Relaxed surfaces of V2P (Amm2)

Miller indices refer to the conventional cell with roughly a = 3.2 Å, b = 26.1 Å, c = 6.2 Å. A slab's termination, or an adsorbate's site, needn't be the most stable one. Unless it was free, the lattice is the bulk crystal's, which may come from another functional.

A (102) slab (35 P and 70 V atoms), relaxed in r2SCAN with the first 35 atoms held:
105
Lattice="8.9703 0 0 4.4852 13.0879 0 0 0 24.684" pbc="T T F"
V 9.885 5.916 10.484
V 5.4 7.172 10.484
V 5.516 0 10.604
P 7.803 0 10.65
P 3.346 5.718 10.68
P 7.831 7.369 10.68
P 2.152 1.873 11.763
P 6.666 3.619 11.793
P 11.151 9.468 11.793
P 6.637 11.215 11.763
V 4.584 2.21 11.959
V 9.106 3.37 11.997
V 4.621 9.718 11.997
V 9.069 10.878 11.959
V 7.2 1.423 12.344
V 2.665 4.193 12.293
V 7.151 8.895 12.293
V 11.685 11.665 12.344
V 5.019 5.124 12.408
V 9.504 7.964 12.408
V 0.59 0 12.467
V 7.569 5.916 12.726
V 3.084 7.172 12.726
V 3.2 0 12.846
P 5.487 0 12.892
P 10.001 5.718 12.921
P 5.516 7.369 12.921
P 8.806 1.873 14.004
P 4.351 3.619 14.035
P 8.836 9.468 14.035
P 4.321 11.215 14.004
V 2.268 2.21 14.2
V 6.79 3.37 14.238
V 11.276 9.718 14.238
V 6.753 10.878 14.2
P 6.792 1.915 7.294
P 2.415 3.73 7.305
P 6.9 9.358 7.305
P 11.277 11.172 7.294
V 9.301 2.352 7.749
V 4.815 10.736 7.749
V 4.806 3.256 7.788
V 9.291 9.832 7.788
P 1.016 0 7.87
V 7.326 4.156 7.941
V 11.811 8.932 7.941
V 2.799 1.451 7.955
V 9.599 5.108 8.047
V 5.113 7.98 8.047
V 7.284 11.637 7.955
V 5.241 0 8.119
P 5.648 5.7 8.103
P 10.133 7.388 8.103
V 7.721 0 8.322
V 3.241 5.91 8.375
V 7.726 7.178 8.375
P 4.467 1.84 9.587
P 8.953 11.248 9.587
P 9.01 3.636 9.664
P 4.525 9.452 9.664
V 6.967 2.222 9.786
V 2.505 3.294 9.806
V 6.99 9.794 9.806
V 11.452 10.866 9.786
V 0.6 1.365 9.972
V 5.011 4.197 10.006
V 9.496 8.891 10.006
V 5.085 11.723 9.972
V 2.827 0 10.125
V 7.299 5.139 10.115
V 2.814 7.949 10.115
V 9.333 4.174 14.562
V 4.848 8.913 14.562
V 4.926 1.434 14.658
V 2.658 5.112 14.686
V 7.143 7.976 14.686
V 9.411 11.654 14.658
V 7.312 0 14.758
V 5.187 5.953 14.913
V 9.672 7.135 14.913
P 7.63 5.68 15.049
P 3.145 7.408 15.049
P 3.164 0 15.084
V 0.876 0 15.172
V 8.964 2.127 16.343
V 4.43 3.45 16.327
V 8.915 9.638 16.327
V 4.479 10.961 16.343
P 6.472 1.892 16.556
P 2.013 3.633 16.591
P 6.498 9.455 16.591
P 10.958 11.196 16.556
V 4.963 0 16.653
V 7.033 4.202 16.671
V 11.519 8.886 16.671
V 2.734 1.414 16.813
V 9.318 5.215 16.751
V 4.833 7.873 16.751
V 7.219 11.674 16.813
V 2.844 6.058 16.924
V 7.329 7.03 16.924
V 7.702 0 17.211
P 5.251 5.598 17.412
P 9.736 7.49 17.412
P 0.985 0 17.597

A (171) slab (35 P and 70 V atoms), relaxed in r2SCAN with the first 32 atoms held:
105
Lattice="7.0219 0 0 1.6661 16.4841 0 0 0 24.926" pbc="T T F"
V 4.452 1.91 10.526
P 5.707 4.105 10.739
P 2.973 6.351 10.68
P 5.894 15.875 10.736
V 7.338 11.737 10.791
P 1.681 13.606 10.826
P 3.722 10.195 11.827
P 0.727 0.874 11.878
V 2.176 2.652 11.897
V 5.071 12.086 11.868
P 6.493 8.014 11.96
V 1.355 9.679 12.176
V 3.871 4.768 12.337
V 6.782 14.225 12.335
V 5.567 0.457 12.423
V 6.363 5.741 12.419
V 2.363 15.136 12.441
V 1.609 6.871 12.475
V 4.126 7.812 12.549
V 6.595 2.992 12.749
V 2.973 0.169 12.799
V 2.579 12.419 12.786
P 4.228 2.364 13.013
P 1.494 4.61 12.953
P 4.415 14.134 13.009
V 5.859 9.996 13.065
P 7.224 11.865 13.099
P 2.243 8.455 14.1
V 3.592 10.345 14.141
V 0.697 0.911 14.171
P 5.014 6.273 14.233
P 7.936 15.618 14.152
P 3.574 4.276 7.081
P 6.583 13.678 7.207
P 2.574 11.495 7.374
V 5.085 5.97 7.481
V 7.952 15.537 7.532
V 3.523 2.039 7.892
V 1.385 3.858 7.906
P 4.312 8.05 7.918
V 2.204 9.211 7.935
V 4.369 13.124 7.895
V 4.556 10.328 8.013
V 1.075 1.167 8.092
P 5.695 1.215 8.243
V 6.687 8.351 8.171
V 7.162 11.336 8.176
P 3.208 15.286 8.194
P 7.248 5.922 8.259
V 2.634 6.339 8.321
V 5.851 3.787 8.436
V 5.587 15.934 8.434
V 1.727 13.424 8.495
V 3.637 4.384 9.529
P 2.197 2.612 9.647
P 5.252 11.899 9.592
V 6.546 13.849 9.612
P 7.998 9.759 9.753
V 5.329 6.441 9.946
V 2.897 11.416 9.915
V 8.235 15.907 10.015
V 2.138 0.338 10.104
V 7.01 2.187 10.112
V 0.804 7.465 10.129
V 3.137 8.613 10.087
V 5.569 9.545 10.255
V 1.031 4.73 10.445
V 4.006 14.102 10.431
V 6.927 7.956 14.493
V 5.331 12.477 14.589
V 2.448 3.085 14.665
V 4.851 3.991 14.791
V 7.188 5.173 14.79
V 5.772 15.111 14.846
V 2.657 6.118 14.939
V 7.833 13.397 14.856
V 5.063 1.226 14.967
V 8.043 10.687 15.016
V 3.168 14.774 14.971
P 2.759 0.606 15.169
P 7.034 2.866 15.177
P 2.955 12.368 15.191
V 4.377 8.251 15.327
P 5.696 10.178 15.343
V 2.145 8.652 16.41
V 7.996 15.739 16.479
V 5.349 6.242 16.574
V 0.925 1.135 16.673
V 1.29 4.305 16.746
P 0.685 6.729 16.714
V 3.793 10.757 16.741
V 3.419 2.265 16.802
V 6.436 11.713 16.93
V 4.392 13.401 16.853
V 5.78 3.439 16.967
P 3.668 4.543 16.978
V 6.583 8.946 17.042
P 6.596 14.021 17.022
V 5.23 16.026 17.05
V 1.777 13.004 17.063
V 2.915 6.629 17.411
P 5.432 1.16 17.503
P 1.411 10.633 17.543
P 3.014 15.222 17.5
P 4.353 8.422 17.736

A (010) slab (7 P and 14 V atoms), relaxed in r2SCAN with the first 8 atoms held:
21
Lattice="3.2228 0 0 0 6.2386 0 0 0 26.4881" pbc="T T F"
V 0 4.434 11.082
P 1.611 0.027 11.279
V 1.611 2.432 11.874
V 0 0.713 12.805
P 0 3.136 13.378
V 1.611 4.98 13.628
V 1.611 1.807 14.787
P 0 6.213 15.125
P 0 0.106 7.465
V 1.611 1.831 7.696
V 0 3.845 8.099
V 1.611 5.55 9.012
P 1.611 3.187 9.657
V 0 1.306 9.813
V 0 3.886 15.591
V 1.611 5.619 16.855
V 0 1.479 16.991
P 1.611 3.16 17.056
V 0 3.747 18.593
P 0 6.12 18.798
V 1.611 1.683 18.974

A (031) slab (21 P and 42 V atoms), relaxed in r2SCAN with the first 27 atoms held:
63
Lattice="3.2228 0 0 0 16.0892 0 0 0 29.2188" pbc="T T F"
V 1.611 10.801 11.52
P 0 12.737 11.653
V 0 15.137 11.789
P 1.611 6.482 12.355
V 0 8.413 12.557
V 1.611 3.823 12.674
V 0 1.613 12.932
P 1.611 16.081 13.11
V 1.611 13.528 13.339
V 0 11.279 13.603
V 0 5.64 13.8
P 1.611 9.639 13.932
P 0 3.323 14.549
V 0 15.388 14.587
V 1.611 7.397 14.657
V 1.611 1.462 15.166
P 0 13.155 15.24
V 1.611 11.522 15.543
V 1.611 4.663 15.843
V 0 9.206 15.825
P 0 6.583 16.105
V 1.611 14.43 16.595
P 0 0.276 16.727
V 0 2.676 16.864
P 1.611 10.11 17.43
V 0 12.042 17.632
V 1.611 7.452 17.749
P 1.611 2.833 7.206
V 0 4.582 7.845
P 1.611 12.421 7.762
V 0 14.191 7.768
V 1.611 0.233 7.907
V 0 7.826 8.541
V 1.611 10.08 8.586
V 0 1.974 8.764
P 1.611 6.103 8.777
V 0 11.825 9.413
P 0 15.788 9.531
V 1.611 3.806 9.567
V 1.611 14.015 9.846
P 0 9.566 10.233
V 1.611 7.903 10.426
V 0 5.628 10.741
V 1.611 1.047 10.821
P 0 2.95 11.027
V 0 5.265 18.012
P 1.611 3.657 18.17
V 1.611 1.069 18.42
V 0 14.952 18.732
V 0 9.272 18.869
P 1.611 13.282 18.947
P 0 6.982 19.568
V 0 2.974 19.704
V 1.611 11.029 19.726
V 1.611 5.292 20.312
P 0 0.674 20.43
V 0 12.784 20.607
V 1.611 8.26 20.748
V 1.611 15.006 20.652
P 0 10.157 21.246
V 1.611 2.325 21.331
P 0 4.136 21.876
V 0 6.552 21.902
